Relaxed structures: In2Se5

In In2Se5, one Se atom in 20 (site 4 of 5) was replaced by S, Te or Bi. All runs used one cell of 28 atoms, in which the atoms and the lattice relaxed.

In2Se5 (P1), relaxed in r2SCAN+D3(BJ):
28
Lattice="-2.0476 7.7751 0.0201 8.191 0.0001 -0.0852 -3.4325 0.0019 -12.1964" pbc="T T T"
Se 2.968 2.945 -11.162
Se -1.128 2.945 -11.119
In -3.405 5.911 -9.995
In 0.69 5.911 -10.038
Se 2.724 7.528 -9.66
Se -1.371 7.528 -9.618
Se 4.436 3.49 -9.38
Se 0.34 3.49 -9.337
Se 2.019 5.352 -6.875
Se -2.077 5.352 -6.832
Se -1.748 1.632 -6.591
Se 2.348 1.632 -6.634
In 4.413 0.033 -6.291
In 0.317 0.033 -6.249
Se 4.684 4.833 -5.065
Se 0.588 4.833 -5.022
In 6.501 1.867 -3.981
In 2.406 1.867 -3.938
Se 4.44 0.249 -3.561
Se 0.345 0.249 -3.519
Se 6.152 4.289 -3.283
Se 2.056 4.289 -3.24
Se 3.735 2.424 -0.776
Se -0.361 2.424 -0.734
Se -0.031 6.144 -0.495
Se 4.064 6.144 -0.537
In 2.034 7.743 -0.152
In -2.061 7.743 -0.11

In2Se5 (P1), relaxed in rVV10:
28
Lattice="-2.0799 7.861 -0.0091 8.3233 0.001 0.0372 -3.6705 -0.0008 -12.2292" pbc="T T T"
Se -1.343 3.025 -11.011
Se 2.818 3.025 -10.992
In -3.638 6.067 -10.035
In 0.523 6.067 -10.016
Se -1.579 7.717 -9.644
Se 2.583 7.718 -9.626
Se 0.181 3.625 -9.197
Se 4.342 3.626 -9.178
Se -2.15 5.273 -6.794
Se 2.012 5.274 -6.776
Se -1.836 1.659 -6.665
Se 2.326 1.66 -6.647
In -1.824 7.844 -6.445
In 2.338 7.845 -6.427
Se 0.493 4.836 -4.898
Se 4.655 4.836 -4.879
In 2.358 1.794 -3.902
In 6.519 1.794 -3.883
Se 0.256 0.142 -3.529
Se 4.418 0.143 -3.511
Se 2.017 4.236 -3.083
Se 6.178 4.237 -3.064
Se -0.316 2.589 -0.679
Se 3.846 2.589 -0.66
Se 0.001 6.201 -0.551
Se 4.163 6.202 -0.532
In 0.011 0.017 -0.331
In 4.173 0.017 -0.312

S substituting for Se (site 4 of 5) in In2Se5 (P1), 1 in 20, relaxed in r2SCAN+D3(BJ):
28
Lattice="-2.0492 7.7551 0.0121 8.199 0 -0.0997 -3.4147 0.0199 -12.1322" pbc="T T T"
Se -1.116 2.948 -11.069
Se 2.962 2.947 -11.123
In -3.4 5.906 -9.963
In 0.704 5.906 -10.002
Se -1.362 7.515 -9.582
Se 2.739 7.52 -9.633
Se 4.445 3.492 -9.354
Se 0.346 3.492 -9.285
Se -2.066 5.344 -6.795
Se 2.063 5.352 -6.827
Se 2.363 1.642 -6.608
Se -1.725 1.665 -6.552
In 4.446 0.065 -6.271
In 0.326 0.048 -6.218
Se 0.621 4.845 -4.996
Se 4.753 4.791 -5.009
In 2.427 1.877 -3.912
In 6.538 1.91 -3.945
Se 0.361 0.269 -3.493
Se 4.48 0.286 -3.539
S -2.042 4.252 -3.276
Se 2.063 4.291 -3.205
Se -0.405 2.413 -0.758
Se 3.725 2.407 -0.787
Se 4.059 6.106 -0.563
Se -0.052 6.114 -0.523
In 2.024 7.702 -0.183
In -2.08 7.717 -0.135

S substituting for Se (site 4 of 5) in In2Se5 (P1), 1 in 20, relaxed in rVV10:
28
Lattice="-2.0813 7.8294 -0.0383 8.3137 -0.0031 0.0055 -3.6194 0.0591 -12.2272" pbc="T T T"
Se -1.323 3.047 -11.062
Se 2.814 3.046 -11.063
In -3.6 6.062 -10.076
In 0.56 6.062 -10.064
Se -1.542 7.714 -9.681
Se 2.618 7.717 -9.675
Se 4.356 3.621 -9.252
Se 0.199 3.625 -9.24
Se -2.129 5.298 -6.839
Se 2.057 5.298 -6.816
Se 2.353 1.68 -6.657
Se -1.797 1.709 -6.647
In 4.459 0.035 -6.371
In -1.803 7.854 -6.404
Se 0.534 4.87 -4.953
Se 4.72 4.815 -4.908
In 2.398 1.845 -3.907
In 6.565 1.883 -3.878
Se 0.294 0.197 -3.524
Se 4.474 0.212 -3.516
S 6.164 4.252 -3.242
Se 2.026 4.289 -3.115
Se -0.381 2.539 -0.739
Se 3.813 2.534 -0.713
Se 4.142 6.145 -0.582
Se -0.028 6.156 -0.595
In -2.088 7.826 -0.31
In 2.073 7.81 -0.31

Bi substituting for Se (site 4 of 5) in In2Se5 (P1), 1 in 20, relaxed in r2SCAN+D3(BJ):
28
Lattice="-2.0437 7.7303 0.1644 8.1601 -0.0012 -0.0536 -3.4598 -0.2279 -12.3747" pbc="T T T"
Se -0.986 2.814 -11.371
Se 3.014 2.782 -11.286
In -3.363 5.752 -10.053
Se 2.852 7.481 -9.759
In 0.842 5.763 -9.646
Se -1.308 7.323 -9.591
Se 0.416 3.209 -9.545
Se 4.502 3.3 -9.51
Se 1.686 5.27 -7.088
Se -1.856 1.41 -6.736
Se 2.235 1.515 -6.693
Se -2.152 5.105 -6.741
In 2.224 7.544 -6.192
In -1.808 7.593 -6.199
Se 4.417 4.675 -5.07
Se 0.136 4.427 -4.631
In 6.349 1.758 -4.124
In 2.297 1.637 -4.029
Se 4.318 0.041 -3.644
Se 0.199 0.058 -3.61
Se 1.877 3.977 -3.085
Bi 6.115 4.419 -2.898
Se 3.942 2.462 -0.821
Se -0.233 2.556 -0.723
Se 0.107 6.246 -0.393
Se 4.197 6.141 -0.273
In 0.069 0.068 -0.158
In 4.263 0.018 -0.094

Bi substituting for Se (site 4 of 5) in In2Se5 (P1), 1 in 20, relaxed in rVV10:
28
Lattice="-2.0818 7.7869 0.2199 8.3064 -0.0045 0.0104 -3.6194 -0.3414 -12.4771" pbc="T T T"
Se -1.157 2.753 -11.354
Se 2.943 2.714 -11.251
In -3.502 5.721 -10.045
Se 2.804 7.472 -9.725
In 0.76 5.712 -9.645
Se -1.408 7.33 -9.6
Se 0.318 3.109 -9.499
Se 4.504 3.205 -9.439
Se 1.73 5.166 -7.035
Se -1.924 1.395 -6.832
Se 2.252 1.472 -6.748
Se -2.247 5.019 -6.742
In -1.888 7.576 -6.259
In 2.244 7.527 -6.175
Se 4.387 4.61 -4.974
Se 0.105 4.421 -4.671
In 6.422 1.75 -4.079
In 2.297 1.538 -4.02
Se 0.137 -0.05 -3.633
Se 4.365 -0.067 -3.616
Se 1.88 3.932 -3.06
Bi 6.168 4.455 -2.772
Se 4.027 2.585 -0.765
Se -0.197 2.689 -0.687
Se 0.125 6.28 -0.351
In 4.356 0.05 -0.156
In 0.097 0.114 -0.222
Se 4.3 6.182 -0.206
